Relaxed structures from a DFT study of perovskite SrTiO3 with 1 La for Sr and 1 Al for Ti in 4 formula units; lowest arrangement found, (001) film at -3% biaxial strain

They can include metastable forms, forms that only their symmetry keeps from distorting, and reference structures, such as a clean host or a free molecule. Many lattices were held, and may come from another functional. Learned potentials proposed many of the starting structures, and made any amorphous part.

A crystal, started in the perovskite structure (AlLaSr3Ti3O12), relaxed in PBEsol while clamped as a (001) film:
{"group": "P2", "cell": {"a": 5.295, "b": 7.945, "c": 5.295, "beta": 90.0}, "sites": [["Al", "1b", 0, 0.7516, 0.5], ["La", "1d", 0.5, 0.5133, 0.5], ["O", "1b", 0, 0.0024, 0.5], ["O", "1b", 0, 0.5007, 0.5], ["O", "1c", 0.5, 0.0027, 0], ["O", "1c", 0.5, 0.5005, 0], ["O", "2e", 0.1996, 0.251, 0.198], ["O", "2e", 0.2307, 0.7491, 0.7632], ["O", "2e", 0.2679, 0.7461, 0.2749], ["O", "2e", 0.3064, 0.2592, 0.6948], ["Sr", "1a", 0, 0.5102, 0], ["Sr", "1a", 0, 0.99, 0], ["Sr", "1d", 0.5, 0.9931, 0.5], ["Ti", "1b", 0, 0.2465, 0.5], ["Ti", "1c", 0.5, 0.2498, 0], ["Ti", "1c", 0.5, 0.7547, 0]]}

A crystal, started in the perovskite structure (AlLaSr3Ti3O12), relaxed in r2SCAN+rVV10 while clamped as a (001) film:
{"group": "P2", "cell": {"a": 5.302, "b": 7.956, "c": 5.302, "beta": 90.0}, "sites": [["Al", "1b", 0, 0.7519, 0.5], ["La", "1d", 0.5, 0.5133, 0.5], ["O", "1b", 0, 0.0021, 0.5], ["O", "1b", 0, 0.5014, 0.5], ["O", "1c", 0.5, 0.0027, 0], ["O", "1c", 0.5, 0.5007, 0], ["O", "2e", 0.202, 0.2514, 0.2005], ["O", "2e", 0.2351, 0.7494, 0.7581], ["O", "2e", 0.2624, 0.747, 0.2701], ["O", "2e", 0.3037, 0.2583, 0.6975], ["Sr", "1a", 0, 0.5105, 0], ["Sr", "1a", 0, 0.9895, 0], ["Sr", "1d", 0.5, 0.9925, 0.5], ["Ti", "1b", 0, 0.2459, 0.5], ["Ti", "1c", 0.5, 0.249, 0], ["Ti", "1c", 0.5, 0.7546, 0]]}

A crystal, started in the perovskite structure (AlLaSr3Ti3O12), relaxed in LDA while clamped as a (001) film:
{"group": "P2", "cell": {"a": 5.248, "b": 7.878, "c": 5.248, "beta": 90.0}, "sites": [["Al", "1b", 0, 0.752, 0.5], ["La", "1d", 0.5, 0.5134, 0.5], ["O", "1b", 0, 0.0019, 0.5], ["O", "1b", 0, 0.5007, 0.5], ["O", "1c", 0.5, 0.0028, 0], ["O", "1c", 0.5, 0.5005, 0], ["O", "2e", 0.1977, 0.2511, 0.1963], ["O", "2e", 0.2306, 0.7492, 0.7629], ["O", "2e", 0.2673, 0.7465, 0.2746], ["O", "2e", 0.3079, 0.2587, 0.6931], ["Sr", "1a", 0, 0.5106, 0], ["Sr", "1a", 0, 0.9897, 0], ["Sr", "1d", 0.5, 0.9928, 0.5], ["Ti", "1b", 0, 0.2465, 0.5], ["Ti", "1c", 0.5, 0.2496, 0], ["Ti", "1c", 0.5, 0.7549, 0]]}
